Relaxed structures: amorphous SiO2/HfO2 with an oxide layer of 50% B and 50% Ba

Each slab has the added oxide between SiO2 below and HfO2 above. Learned potentials melted, quenched and relaxed it. DFT then relaxed only its middle, for up to 12 steps.

A slab (B4Ba4Hf24O106Si24), relaxed in r2SCAN:
162
Lattice="10.5 0 0 0 10.5 0 0 0 29" pbc="T T F"
O 5.556 5.339 5.254
O 2.915 6.08 5.281
O 3.831 10.454 5.294
O 4.749 7.971 5.375
O 6.627 9.704 5.397
O 1.243 9.675 5.528
O 7.293 3.114 5.806
Si 4.431 6.442 5.76
O 9.223 9.119 5.796
Si 5.069 9.499 5.833
O 1.045 4.351 5.915
O 0.517 7.113 5.913
Si 2.395 0.167 6.092
O 1.891 1.73 6.147
O 9.864 2.401 6.218
Si 1.555 5.878 6.17
Si 6.113 4.17 6.253
Si 0.204 8.68 6.305
Si 7.862 9.688 6.474
Si 0.844 2.901 6.651
O 4.822 3.277 6.725
Si 8.362 2.306 6.784
O 8.015 0.734 6.963
O 4.457 6.346 7.374
O 5.171 9.845 7.432
O 6.718 4.893 7.591
O 2.683 10.059 7.579
O 7.599 8.615 7.689
O 1.917 5.953 7.752
O 0.293 8.938 7.912
Si 4.509 2.993 8.305
O 8.348 3.036 8.255
O 0.941 3.118 8.265
Si 3.371 5.82 8.437
Si 4.021 10.445 8.414
O 3.85 1.557 8.504
Si 7.117 3.914 8.835
O 3.652 4.265 8.854
O 5.89 2.893 9.117
O 10.161 0.706 9.258
Si 7.726 8.472 9.315
Si 10.47 9.624 9.287
O 3.605 6.731 9.808
O 7.696 6.943 9.789
O 3.942 9.791 9.832
Si 0.843 3.273 9.867
O 9.136 9.007 9.904
O 6.705 9.446 10.096
O 0.951 4.858 10.153
O 7.383 4.515 10.274
O 1.201 9.286 10.268
O 9.878 2.905 10.497
Si 9.566 1.336 10.662
O 1.857 2.357 10.777
O 0.256 7.221 10.928
O 8.005 1.109 10.956
B 1.258 8.127 10.955
Si 7.732 5.911 11.066
Si 0.283 5.656 11.391
Si 3.71 7.237 11.377
Si 4.179 10.056 11.397
Si 6.978 10.392 11.415
O 5.463 0.52 11.648
O 9.218 5.494 11.692
O 0.066 0.728 11.829
O 2.276 7.878 11.786
O 4.611 8.528 11.864
O 2.862 0.252 12.029
Si 1.615 1.332 12.067
O 6.755 6.185 12.242
O 3.83 5.959 12.339
O 1.181 5.246 12.672
O 7.499 9.744 12.75
Ba 6.013 3.78 12.989
Si 2.718 5.224 13.315
O 1.585 1.903 13.548
O 3.399 3.791 13.463
Ba 9.682 8.748 13.619
O 5.116 1.767 14.377
Hf 3.29 2.127 14.745
O 2.501 5.977 14.706
O 1.626 8.904 14.798
Ba 5.962 9.847 14.938
O 7.317 3.933 15.227
O 10.214 6.881 15.287
O 3.107 0.219 15.48
B 2.659 9.458 15.483
Ba 10.031 4.19 15.592
O 8.224 8.733 15.722
Hf 1.565 7.152 16.001
O 3.077 3.417 16.233
O 3.337 8.481 16.287
B 7.172 3.308 16.387
O 8.298 2.689 16.96
Hf 9.163 7.707 17.047
O 5.975 3.217 17.174
O 0.562 8.72 17.317
O 0.4 6.027 17.496
O 2.915 6.138 17.46
O 0.411 2.392 17.623
O 5.358 5.935 17.632
O 5.64 9.22 17.575
Hf 3.981 4.339 17.67
O 8.087 6.194 17.842
Hf 4.326 7.704 17.945
O 3.887 2.203 18.5
O 8.481 8.84 18.622
Hf 9.174 2.361 18.759
B 3.813 0.942 19.012
O 7.555 0.989 19.038
O 2.578 0.394 19.095
Hf 6.116 2.438 19.092
O 2.48 4.27 19.102
Hf 6.752 5.67 19.106
Hf 1.497 6.118 19.093
O 2.659 7.964 19.142
Hf 1.026 9.338 19.125
Hf 6.812 9.507 19.138
Hf 1.589 2.451 19.159
O 7.683 3.746 19.3
O 5.011 0.529 19.603
O 10.487 0.716 19.614
O 5.183 4.21 19.613
O 5.647 7.595 19.615
O 10.452 3.753 19.69
O 0.146 7.597 19.73
O 1.233 2.339 21.292
O 6.483 2.34 21.29
O 1.234 5.84 21.294
O 6.484 5.841 21.292
O 1.237 9.334 21.297
O 6.484 9.337 21.293
O 3.956 2.347 21.486
O 9.205 2.338 21.484
O 9.207 5.842 21.488
O 3.955 5.85 21.488
O 3.956 9.345 21.487
O 9.208 9.339 21.487
Hf 5.071 0.595 21.773
Hf 10.322 0.59 21.775
Hf 5.071 4.098 21.774
Hf 10.321 4.091 21.774
Hf 5.074 7.596 21.776
Hf 10.325 7.591 21.779
Hf 2.486 2.346 22.876
Hf 7.733 2.339 22.874
Hf 2.486 5.846 22.88
Hf 7.736 5.84 22.877
Hf 2.488 9.344 22.881
Hf 7.737 9.339 22.877
O 1.19 0.596 23.249
O 6.438 0.594 23.248
O 1.19 4.096 23.25
O 6.44 4.094 23.248
O 6.444 7.591 23.25
O 3.632 0.597 23.298
O 8.881 0.589 23.299
O 3.632 4.097 23.3
O 8.881 4.088 23.298
O 1.194 7.59 23.255
O 3.637 7.598 23.307
O 8.886 7.591 23.305

A slab (B4Ba4Hf24O106Si24), relaxed in r2SCAN:
162
Lattice="10.5 0 0 0 10.5 0 0 0 29" pbc="T T F"
O 7.792 6.409 5.213
O 9.318 0.576 5.326
O 5.131 6.697 5.321
O 4.4 3.028 5.403
O 6.5 4.325 5.366
O 0.735 9.336 5.35
O 9.634 3.344 5.496
O 1.735 3.892 5.588
O 2.828 7.731 5.61
O 7.236 1.981 5.651
O 10.344 5.91 5.704
Si 6.416 5.857 5.787
Si 8.843 1.992 5.986
Si 5.953 2.95 5.968
O 9.013 8.357 5.966
Si 0.259 4.372 6.107
Si 9.833 9.723 6.062
Si 9.035 6.769 6.168
Si 2.049 9.017 6.208
Si 3.193 3.701 6.316
O 2.794 10.474 6.315
Si 3.943 6.858 6.423
O 3.531 5.275 6.797
O 3.059 2.506 7.438
O 6.294 5.914 7.417
O 9.304 1.963 7.555
O 5.747 2.725 7.556
Si 2.815 0.906 7.668
O 0.318 4.396 7.734
O 8.743 6.346 7.741
O 4.352 7.884 7.659
O 1.593 8.544 7.69
O 9.842 10.011 7.663
Si 10.226 0.905 8.389
O 1.346 0.961 8.359
Si 7.461 5.685 8.519
O 3.918 0.04 8.553
O 7.516 4.09 8.836
Si 4.224 8.958 8.9
Si 6.361 2.99 8.992
O 1.422 6.347 9.135
Si 1.573 7.953 9.189
Si 0.582 4.966 9.283
O 5.626 9.027 9.677
O 6.931 1.712 9.807
O 5.126 3.616 9.795
O 3.004 8.393 9.828
O 9.746 0.996 9.893
O 6.891 6.376 9.851
O 0.339 8.637 9.967
O 1.429 3.877 10.153
O 9.809 5.337 10.295
O 8.182 9.013 10.368
Si 6.645 9.05 10.916
Si 9.649 8.802 11.031
Si 7.012 1.488 11.422
Si 4.902 3.617 11.384
Si 6.479 6.192 11.421
Si 9.961 1.113 11.475
O 3.459 2.919 11.571
Si 1.832 3.198 11.591
O 6.533 10.467 11.738
O 0.846 1.875 11.764
O 5.254 5.171 11.797
Si 9.393 5.865 11.822
O 9.561 7.484 11.932
O 6.295 7.755 11.863
O 8.538 1.779 11.989
O 9.997 10.069 12.025
O 6.036 2.626 12.088
O 7.802 5.506 12.068
O 1.704 3.958 12.955
O 10.094 5.313 13.112
O 2.696 6.772 13.103
B 2.724 7.588 14.134
Hf 1.379 5.419 14.236
Ba 7.846 3.696 14.516
O 3.821 8.292 14.771
O 1.577 7.599 14.944
O 6.281 8.312 14.898
B 5.084 8.966 15.007
O 3.035 4.811 15.129
O 6.149 5.944 15.157
O 8.266 0.78 15.258
Ba 9.706 9.289 15.257
O 5.976 2.375 15.549
B 6.782 7.124 15.479
O 5.035 10.213 15.483
Ba 3.339 2.119 15.616
O 0.181 4.541 15.673
O 1.789 10.465 15.669
Hf 6.715 0.798 16.329
Hf 4.405 5.713 16.256
O 7.846 7.241 16.314
Hf 2.43 8.899 16.541
B 10.209 3.734 16.677
O 8.863 3.706 16.97
O 3.061 6.941 17.147
O 4.603 4.091 17.244
O 0.598 3.002 17.45
O 0.634 8.609 17.461
O 5.544 6.731 17.713
O 7.326 9.52 17.793
O 7.352 1.683 18.148
O 3.801 9.298 18.058
O 3.922 1.763 18.223
Hf 7.291 7.44 18.402
Hf 7.757 3.698 18.753
O 8.109 5.65 18.763
Hf 4.053 3.658 19.068
Ba 0.68 5.682 19.062
Hf 4.013 7.333 19.054
O 9.7 0.459 19.163
Hf 0.553 1.986 19.206
O 3.294 5.486 19.238
O 1.767 0.359 19.34
Hf 0.423 9.291 19.274
Hf 7.604 0.11 19.41
Hf 3.893 0.27 19.416
O 9.396 3.191 19.741
O 5.915 3.505 19.741
O 9.113 8.414 19.687
O 2.134 3.136 19.796
O 5.821 8.048 19.777
O 2.151 8.176 19.789
O 5.748 0.255 19.955
O 0.507 1.679 21.403
O 4.004 1.68 21.403
O 7.505 1.681 21.404
O 0.507 6.93 21.395
O 4.007 6.931 21.395
O 7.508 6.931 21.396
O 0.507 4.206 21.593
O 4.004 4.206 21.59
O 7.505 4.207 21.592
O 0.506 9.457 21.592
O 4.012 9.459 21.591
O 7.51 9.46 21.589
Hf 2.255 3.088 21.885
Hf 5.754 3.091 21.882
Hf 9.255 3.091 21.884
Hf 2.259 8.343 21.875
Hf 5.76 8.343 21.876
Hf 9.257 8.342 21.878
Hf 0.507 0.426 22.986
Hf 4.009 0.426 22.985
Hf 7.508 0.427 22.986
Hf 0.508 5.678 22.98
Hf 4.006 5.679 22.978
Hf 7.507 5.679 22.98
O 2.255 6.971 23.348
O 5.757 6.974 23.35
O 2.254 1.719 23.361
O 5.752 1.723 23.358
O 9.259 1.721 23.358
O 2.257 4.529 23.41
O 5.754 4.533 23.404
O 9.256 4.531 23.407
O 9.259 6.972 23.352
O 2.26 9.777 23.405
O 5.762 9.78 23.407
O 9.255 9.778 23.41

A slab (B4Ba4Hf24O106Si24), relaxed in r2SCAN:
162
Lattice="10.5 0 0 0 10.5 0 0 0 29" pbc="T T F"
O 3.676 7.601 5.134
O 5.307 5.463 5.349
O 3.082 10.198 5.268
O 2.122 2.226 5.431
O 2.661 4.949 5.425
O 0.123 4.007 5.626
O 5.762 9.239 5.641
Si 3.829 6.07 5.731
Si 4.127 9.036 5.813
O 0.396 0.261 5.859
O 7.866 4.524 5.883
O 7.292 7.121 5.875
O 8.358 9.813 5.938
Si 1.979 0.696 6.007
O 8.884 2.026 5.984
Si 1.704 3.715 5.987
Si 6.698 5.622 6.23
Si 9.169 3.607 6.308
Si 7.172 8.71 6.307
Si 9.377 0.523 6.436
O 3.804 6.419 7.314
O 4.008 9.13 7.43
O 2.336 0.606 7.601
O 1.901 3.538 7.59
O 6.119 5.39 7.782
O 9.402 3.874 7.893
O 7.287 8.563 7.941
O 9.405 0.626 8.063
O 8.967 6.445 8.177
Si 3.455 10.267 8.425
Si 4.685 5.792 8.505
Si 9.754 5.168 8.798
O 4.608 0.813 8.948
Si 2.057 4.389 8.946
O 0.86 5.498 8.851
Si 8.414 7.812 8.851
O 3.655 4.679 9.081
O 9.67 8.778 9.108
Si 9.664 10.368 9.52
O 5.004 6.766 9.748
O 2.857 9.441 9.675
O 7.686 7.49 10.247
O 1.665 3.715 10.342
O 9.208 4.926 10.296
O 8.291 0.136 10.432
O 0.38 0.118 10.52
Si 4.678 1.145 10.532
O 5.962 2.088 10.78
O 3.35 1.901 11.014
Si 3.24 9.303 11.231
Si 4.705 6.683 11.334
O 4.605 10.238 11.404
Si 2.131 2.798 11.558
O 4.313 5.177 11.725
O 3.541 7.761 11.673
Si 7.505 7.503 11.827
Si 8.974 4.844 11.889
O 0.868 1.964 12.01
Si 8.229 10.459 12.038
O 7.718 3.776 12.108
Si 6.633 2.582 12.168
O 6.001 7.054 12.22
O 2.049 9.753 12.195
Si 0.777 0.338 12.352
O 8.465 6.337 12.443
O 7.661 8.989 12.44
O 9.673 0.022 12.745
O 7.392 1.227 12.717
O 10.216 4.408 12.75
O 2.723 3.571 12.882
O 5.42 3.164 13.104
Si 4.192 4.285 13.097
O 1.17 0.619 14
Ba 1.256 5.872 14.088
Ba 9.704 2.264 14.364
O 4.145 5.207 14.371
Ba 3.256 0.351 15.154
Ba 6.586 5.447 15.303
O 9.346 5.365 15.367
O 6.495 0.699 15.612
O 1.679 8.007 15.909
O 4.143 8.24 15.946
O 5.071 2.645 16.02
O 7.545 2.875 15.99
O 0.67 3.985 16.116
O 7.715 9.148 16.109
B 6.364 2.053 16.175
B 10.002 4.724 16.299
B 2.941 7.738 16.31
B 6.789 10.087 16.328
O 2.763 1.866 17.584
O 2.983 7.063 17.581
O 6.07 9.888 17.576
O 9.867 2.066 17.748
O 9.541 4.631 17.652
O 9.854 7.22 17.703
O 6.405 7.252 17.724
O 6.407 1.888 17.784
O 2.911 4.383 17.799
O 6.296 4.47 17.807
O 2.842 9.631 17.826
O 9.945 9.723 17.793
Hf 4.544 3.106 17.945
Hf 1.196 3.117 17.993
Hf 1.038 8.41 18.002
Hf 8.228 8.377 17.967
Hf 8.071 3.096 18.072
Hf 4.669 8.347 18.053
Hf 2.82 0.516 19.271
Hf 6.317 0.54 19.325
Hf 9.879 0.597 19.268
Hf 2.897 5.731 19.286
Hf 6.362 5.801 19.299
Hf 9.829 5.846 19.302
O 4.551 1.659 19.433
O 1.16 6.913 19.414
O 1.127 1.659 19.515
O 4.587 6.913 19.51
O 8.122 6.915 19.525
O 8.097 1.644 19.552
O 1.035 4.376 19.637
O 7.999 9.614 19.603
O 4.597 4.385 19.747
O 8.117 4.38 19.735
O 1.099 9.625 19.738
O 4.673 9.615 19.719
O 2.845 0.258 21.391
O 6.345 0.261 21.386
O 9.836 0.26 21.388
O 2.847 5.51 21.396
O 6.349 5.513 21.398
O 9.838 5.511 21.399
O 2.849 2.981 21.585
O 6.346 2.984 21.59
O 9.844 2.984 21.587
O 2.848 8.231 21.587
O 6.351 8.23 21.59
O 9.847 8.23 21.587
Hf 1.097 4.098 21.877
Hf 4.598 4.097 21.878
Hf 8.095 4.101 21.881
Hf 1.097 9.346 21.873
Hf 4.6 9.345 21.871
Hf 8.097 9.347 21.871
Hf 2.847 1.508 22.974
Hf 6.346 1.507 22.974
Hf 9.843 1.51 22.974
Hf 2.848 6.761 22.979
Hf 6.349 6.76 22.984
Hf 9.847 6.761 22.983
O 1.09 0.213 23.344
O 4.599 0.211 23.344
O 8.092 0.214 23.346
O 1.098 2.654 23.397
O 4.595 2.653 23.404
O 8.095 2.656 23.404
O 1.098 5.464 23.351
O 4.598 5.463 23.353
O 8.095 5.464 23.361
O 1.098 7.906 23.402
O 4.598 7.905 23.402
O 8.1 7.909 23.406

A slab (B4Ba4Hf24O106Si24), relaxed in r2SCAN:
162
Lattice="10.5 0 0 0 10.5 0 0 0 29" pbc="T T F"
O 2.317 4.683 5.305
O 4.77 3.497 5.498
O 10.159 4.002 5.468
O 4.715 6.122 5.576
O 7.372 3.883 5.857
Si 3.841 4.795 5.897
O 1.594 2.268 6.079
Si 1.159 3.825 6.094
O 6.919 7.622 6.109
O 6.469 1.469 6.331
Si 6.066 3.047 6.382
Si 8.874 3.632 6.419
O 2.811 0.039 6.451
O 8.157 9.908 6.452
Si 5.41 7.195 6.586
O 8.982 2.022 6.712
O 4.389 8.449 6.654
O 9.612 7.793 6.866
Si 7.846 0.887 7.008
Si 8.081 8.376 6.993
Si 2.26 1.358 7.228
Si 3.17 9.232 7.345
O 3.602 4.779 7.497
O 1.856 8.238 7.511
O 1.033 4.197 7.68
O 8.996 4.578 7.742
O 3.384 2.216 8.04
O 5.712 3.369 7.953
Si 0.318 7.854 7.987
O 5.585 6.609 8.101
O 1.217 0.791 8.33
Si 4.162 3.597 8.439
O 7.768 0.681 8.594
Si 10.361 4.846 8.594
O 7.567 8.204 8.553
O 3.718 9.927 8.721
O 0.245 6.421 8.76
O 10.392 9.069 8.963
Si 6.383 7.377 9.261
Si 0.483 0.079 9.545
O 9.968 1.28 9.827
O 3.701 3.744 10.009
O 9.855 4.216 10.008
O 5.482 8.451 10.039
Si 4.713 9.881 10.04
Si 7.412 0.997 10.108
O 5.796 0.608 10.198
O 6.978 6.219 10.204
O 7.945 2.475 10.481
Si 9.79 2.67 10.681
O 1.075 2.951 10.919
O 1.26 10.31 10.978
O 8.248 10.464 11.146
Si 2.608 3.235 11.19
O 3.735 9.86 11.303
O 3.141 1.789 11.771
Si 6.815 6.013 11.796
Si 2.57 0.244 11.989
Ba 9.924 7.971 12.001
O 9.57 2.142 12.297
O 2.947 4.382 12.339
O 5.295 6.483 12.341
O 7.387 4.698 12.408
Si 8.667 0.787 12.521
O 7.449 7.422 12.465
O 5.65 9.259 13.028
O 7.15 1.082 13.093
O 1.149 6.283 13.112
Ba 5.369 3.201 13.232
Si 5.975 7.699 13.24
O 9.408 10.196 13.498
O 2.343 10.378 13.51
Si 2.262 5.229 13.594
Si 6.256 10.473 13.936
Ba 9.397 4.567 14.115
O 1.432 4.043 14.407
O 5.103 0.832 14.582
O 3.308 5.907 14.665
O 8.969 6.93 14.68
O 5.99 7.316 14.793
O 7.448 9.735 14.795
O 3.372 2.718 14.909
B 8.894 10.271 14.93
B 2.031 2.92 14.953
Ba 1.493 8.128 15.077
O 8.97 1.112 15.34
O 7.283 2.817 15.26
O 1.298 1.848 15.408
Hf 3.235 0.665 15.523
O 5.83 4.635 15.473
O 3.795 9.235 15.749
B 8.479 2.29 15.762
Hf 7.848 7.908 15.855
O 9.49 9.363 15.857
B 6.593 3.716 16.096
Hf 4.641 6.113 16.267
O 9.298 3.12 16.438
O 6.148 7.361 17.225
Hf 0.329 2.013 17.3
O 1.372 3.702 17.269
O 6.69 10.086 17.299
O 1.508 0.291 17.368
O 4.093 0.705 17.368
O 6.74 3.629 17.418
O 0.915 7.817 17.436
O 3.599 7.3 17.494
Hf 4.83 9.212 17.519
O 8.734 7.469 17.601
O 4.112 4.7 17.795
Hf 10.085 9.236 18.021
O 9.324 0.761 18.134
Hf 2.365 3.993 18.883
Hf 2.192 7.627 18.931
Hf 7.501 0.312 18.963
Hf 2.775 0.713 19.013
Hf 5.575 3.768 18.975
Hf 7.302 7.465 19.041
O 3.512 9.316 19.07
O 3.805 2.546 19.244
O 1.19 2.156 19.319
O 1.54 5.746 19.449
O 8.645 9.113 19.391
O 6.43 1.995 19.507
O 6.302 5.656 19.504
O 6.135 9.06 19.489
O 0.962 9.208 19.534
O 2.33 0.41 21.139
O 7.582 0.404 21.147
O 2.328 3.912 21.143
O 7.579 3.909 21.146
O 2.324 7.419 21.141
O 7.576 7.408 21.145
O 5.056 0.41 21.34
O 10.305 0.411 21.334
O 5.056 3.911 21.34
O 10.303 3.912 21.335
O 5.051 7.411 21.337
O 10.3 7.413 21.335
Hf 0.921 2.162 21.624
Hf 6.171 2.16 21.633
Hf 0.917 5.664 21.626
Hf 6.168 5.662 21.631
Hf 0.92 9.162 21.623
Hf 6.169 9.16 21.63
Hf 3.583 0.409 22.725
Hf 8.838 0.407 22.726
Hf 3.584 3.91 22.727
Hf 8.836 3.909 22.728
Hf 3.581 7.412 22.726
Hf 8.834 7.41 22.727
O 2.292 2.163 23.096
O 7.545 2.162 23.102
O 9.985 2.159 23.148
O 2.288 5.666 23.096
O 7.542 5.662 23.101
O 2.291 9.167 23.097
O 7.542 9.159 23.103
O 4.732 2.16 23.153
O 4.729 5.661 23.153
O 9.982 5.661 23.15
O 4.731 9.158 23.153
O 9.984 9.161 23.15

A slab (B4Ba4Hf24O106Si24), relaxed in r2SCAN:
162
Lattice="10.5 0 0 0 10.5 0 0 0 29" pbc="T T F"
O 1.498 8.148 5.108
O 4.139 8.991 5.238
O 9.318 9.075 5.21
O 3.448 6.298 5.528
O 6.758 9.815 5.478
Si 2.994 7.885 5.711
Si 0.307 8.926 5.899
O 0.81 10.486 6.003
Si 8.231 9.89 6.136
Si 5.265 9.789 6.164
O 5.073 0.924 6.338
O 8.931 0.849 6.528
O 4.364 3.748 6.569
O 0.397 2.699 6.78
Si 3.603 5.219 6.789
Si 0.012 1.104 6.891
Si 4.455 2.186 7.175
O 2.082 4.79 7.219
O 2.825 8.132 7.319
O 10.45 8.149 7.318
O 2.952 1.601 7.374
O 5.263 8.869 7.541
O 8.076 9.159 7.569
Si 1.056 3.74 7.889
O 4.382 6.175 7.897
O 8.307 6.559 7.989
Si 9.045 8.014 8.147
Si 4.171 7.804 8.177
O 0.596 0.721 8.389
O 5.297 2.321 8.574
Si 2.056 1.378 8.707
O 6.665 4.502 8.69
O 10.365 4.466 8.696
O 1.79 2.929 9.105
Si 7.567 5.742 9.198
Si 6.339 3.125 9.526
O 3.963 8.249 9.706
O 9.364 8.295 9.72
O 2.853 0.608 9.846
O 7.603 2.251 9.833
O 6.564 6.776 9.989
Si 10.24 4.844 10.264
O 8.704 5.388 10.317
O 0.926 5.982 10.414
Ba 7.043 0.055 10.556
O 5.368 3.394 10.829
Si 3.879 8.383 11.316
Si 9.435 8.344 11.351
Si 2.612 0.702 11.454
O 10.496 3.885 11.54
Si 6.603 7.041 11.6
O 1.034 0.881 11.705
O 9.403 9.92 11.719
Si 1.399 6.61 11.827
O 2.885 7.238 11.859
O 8.027 7.758 11.88
O 5.392 8.132 11.871
O 3.313 9.786 11.899
O 3.354 1.987 12.085
Si 4.935 2.482 12.111
O 0.245 7.739 12.071
O 5.799 1.184 12.37
O 6.348 5.715 12.441
Si 10.242 0.506 12.633
O 9.098 1.638 12.852
O 1.538 5.474 12.978
O 7.567 3.464 13.076
Si 0.259 4.368 13.111
O 4.965 3.586 13.359
Si 6.366 4.479 13.527
B 8.133 2.315 13.576
O 9.587 5.189 13.734
O 0.401 10.29 13.889
O 0.813 3.094 13.956
O 7.321 8.375 14.345
O 7.729 1.873 14.808
O 6.242 5.143 14.971
Ba 3.635 5.828 15.118
B 6.569 9.008 15.095
B 1.358 2.774 15.186
Ba 4.266 1.269 15.515
Ba 8.576 6.412 15.54
Si 0.677 10.382 15.518
O 1.224 1.478 15.644
O 2.19 3.651 15.851
O 5.715 9.538 15.879
O 2.031 9.572 15.946
B 7.719 2.666 15.954
O 9.773 9.787 16.083
O 8.82 3.395 16.269
O 6.586 2.655 16.724
O 4.075 5.236 17.659
O 7.561 7.933 17.652
O 4.064 7.959 17.674
O 4.107 0.013 17.814
O 4.018 2.717 17.76
O 0.529 5.304 17.75
O 0.557 8.013 17.782
O 0.593 2.795 17.942
O 7.547 5.085 17.904
O 7.527 10.461 17.869
O 0.631 0.035 18.004
Hf 2.304 9.19 18.027
Hf 9.35 9.273 18.028
Hf 2.294 3.861 18.088
Hf 5.725 3.961 18.078
Hf 9.458 4.009 18.086
Hf 5.81 9.148 18.077
O 9.063 2.452 19.297
Hf 0.557 6.642 19.312
Hf 4.041 6.591 19.283
Hf 7.573 6.586 19.323
Hf 7.519 1.18 19.42
Hf 4.049 1.315 19.353
Hf 0.557 1.374 19.393
O 5.922 2.458 19.418
O 2.336 7.712 19.533
O 5.815 7.696 19.52
O 9.275 7.718 19.511
O 2.352 2.464 19.614
O 2.341 5.175 19.715
O 5.729 5.169 19.768
O 9.34 5.202 19.805
O 2.387 10.434 19.787
O 5.777 10.39 19.802
O 9.306 10.448 19.809
O 0.565 1.075 21.468
O 4.05 1.068 21.462
O 7.57 1.07 21.468
O 0.566 6.324 21.463
O 4.066 6.32 21.466
O 7.548 6.323 21.468
O 4.059 3.791 21.649
O 0.56 3.801 21.665
O 7.554 3.797 21.655
O 0.565 9.047 21.655
O 4.063 9.043 21.657
O 7.566 9.047 21.665
Hf 2.313 4.915 21.946
Hf 9.307 4.912 21.948
Hf 2.314 10.165 21.948
Hf 5.813 10.158 21.947
Hf 5.805 4.917 21.95
Hf 9.316 10.166 21.954
Hf 4.057 2.328 23.044
Hf 7.557 2.331 23.046
Hf 0.565 7.581 23.046
Hf 4.062 7.577 23.05
Hf 0.561 2.329 23.052
Hf 7.561 7.576 23.052
O 2.309 1.037 23.424
O 5.807 1.036 23.41
O 9.315 1.038 23.425
O 2.314 6.287 23.418
O 5.807 6.285 23.428
O 9.31 6.287 23.414
O 2.314 3.479 23.474
O 5.804 3.477 23.474
O 9.303 3.478 23.474
O 2.312 8.729 23.476
O 5.811 8.727 23.477
O 9.317 8.727 23.477

A slab (B4Ba4Hf24O106Si24), relaxed in r2SCAN:
162
Lattice="10.5 0 0 0 10.5 0 0 0 29" pbc="T T F"
O 9.98 6.447 5.09
O 8.835 9.25 5.111
O 1.002 4.284 5.436
O 8.344 1.584 5.518
Si 9.176 7.733 5.729
O 8.813 4.104 5.832
O 4.013 0.08 5.892
O 3.7 4.014 5.854
Si 10.143 5.045 5.931
O 7.734 7.048 5.921
O 5.351 8.254 5.885
Si 8.335 0.041 6.04
O 2.123 1.965 5.957
O 6.27 3.27 6.102
Si 2.203 3.553 6.262
O 1.362 9.98 6.316
Si 7.845 2.907 6.353
O 6.756 10.362 6.379
Si 2.582 0.539 6.544
O 5.545 5.747 6.472
Si 5.262 9.753 6.508
Si 6.294 7.138 6.602
Si 5.084 4.227 6.67
O 10.095 8.07 7.025
O 9.394 0.018 7.295
Si 0.196 9.522 7.381
O 10.331 5.324 7.533
O 1.98 3.914 7.85
O 7.871 2.614 7.968
O 2.798 0.661 8.144
O 6.611 7.559 8.149
O 4.989 9.603 8.095
O 4.756 4.007 8.24
Si 0.583 4.335 8.58
O 10.26 2.956 8.752
O 0.914 9.46 8.83
Si 5.818 8.591 9.071
Si 8.717 3.132 9.216
Si 2.099 10.424 9.409
O 8.462 4.712 9.45
Si 4.82 4.406 9.825
O 4.718 7.72 9.866
O 6.052 5.413 9.978
O 0.719 4.99 10.057
O 6.768 9.399 10.076
O 3.113 9.619 10.332
O 1.391 0.875 10.503
Si 7.56 5.577 10.514
O 5.079 2.986 10.568
O 3.575 5.145 10.578
O 8.477 2.424 10.663
O 8.057 6.996 10.91
Si 3.941 8.46 11.062
O 1.919 3.122 11.485
Si 0.913 4.363 11.549
O 6.193 0.844 11.581
Si 6.5 9.762 11.66
Si 2.057 1.573 11.812
Si 5.092 1.961 11.797
O 2.933 7.458 11.781
Ba 9.882 8.485 11.825
O 7.567 4.635 11.89
O 3.632 1.302 12.028
Si 8.523 3.34 12.017
Si 3.236 5.856 12.045
O 5.072 9.015 12.077
O 10.048 3.844 12.265
O 1.691 5.422 12.464
O 7.625 9.309 12.654
O 1.268 1.133 13.117
O 5.478 2.717 13.187
O 4.288 5.611 13.19
O 7.913 2.606 13.326
O 9.505 7.018 13.745
B 6.657 3.133 13.793
Ba 6.728 6.993 13.802
B 0.967 0.832 14.44
O 0.113 10.255 14.529
O 6.612 3.943 14.828
O 4.388 8.795 15.145
Ba 3.956 3.705 15.2
Si 10.051 7.188 15.241
O 1.191 7.117 15.391
O 1.44 1.576 15.465
B 9.702 9.97 15.56
Ba 8.946 3.369 15.834
O 9.439 8.65 15.792
B 3.963 9.934 15.836
Hf 3.022 7.607 16.031
O 9.246 6.019 16.11
O 9.146 0.501 16.238
O 2.616 9.803 16.233
O 4.736 0.46 16.264
O 4.322 6.029 16.252
Hf 1.835 1.012 17.484
O 3.393 2.513 17.658
O 0.042 2.345 17.808
O 7.184 2.308 17.805
O 6.966 5.057 17.81
O 6.976 7.583 17.849
O 3.682 7.758 17.892
O 10.402 7.365 18.017
O 7.047 10.341 17.992
Hf 5.324 6.328 18.052
Hf 8.678 6.376 18.069
Hf 5.305 0.894 18.217
Hf 8.86 0.844 18.267
O 0.428 10.309 18.298
O 3.288 0.102 18.613
O 1.765 4.634 19.119
O 9.039 4.667 19.097
O 4.942 4.765 19.227
Hf 7.043 3.603 19.278
Hf 3.356 3.506 19.42
Hf 0.007 8.661 19.424
Hf 0.179 3.496 19.458
Hf 3.627 8.865 19.543
Hf 7.048 8.89 19.452
O 8.824 9.929 19.676
O 5.363 10.018 19.734
O 5.327 2.282 19.789
O 1.777 2.155 19.93
O 8.759 2.235 19.886
O 8.677 7.428 19.92
O 5.294 7.475 19.881
O 1.833 7.982 19.973
O 0.03 3.416 21.564
O 3.529 3.414 21.567
O 7.033 3.419 21.57
O 0.035 8.665 21.577
O 3.544 8.668 21.575
O 7.039 8.67 21.58
O 0.035 0.891 21.759
O 3.535 0.892 21.765
O 7.035 0.895 21.771
O 0.035 6.144 21.763
O 3.535 6.145 21.762
O 7.035 6.146 21.77
Hf 1.784 2.01 22.049
Hf 5.284 2.01 22.056
Hf 8.786 2.011 22.052
Hf 1.786 7.261 22.057
Hf 5.287 7.262 22.061
Hf 8.787 7.264 22.062
Hf 0.033 4.674 23.147
Hf 3.531 4.675 23.149
Hf 7.033 4.675 23.154
Hf 0.037 9.928 23.154
Hf 3.536 9.926 23.156
Hf 7.037 9.928 23.161
O 1.782 3.385 23.517
O 5.282 3.385 23.523
O 8.784 3.386 23.521
O 1.789 8.636 23.526
O 5.287 8.638 23.531
O 8.787 8.637 23.534
O 1.783 0.578 23.58
O 5.283 0.578 23.585
O 8.79 0.579 23.582
O 1.784 5.824 23.578
O 5.281 5.824 23.585
O 8.786 5.825 23.582
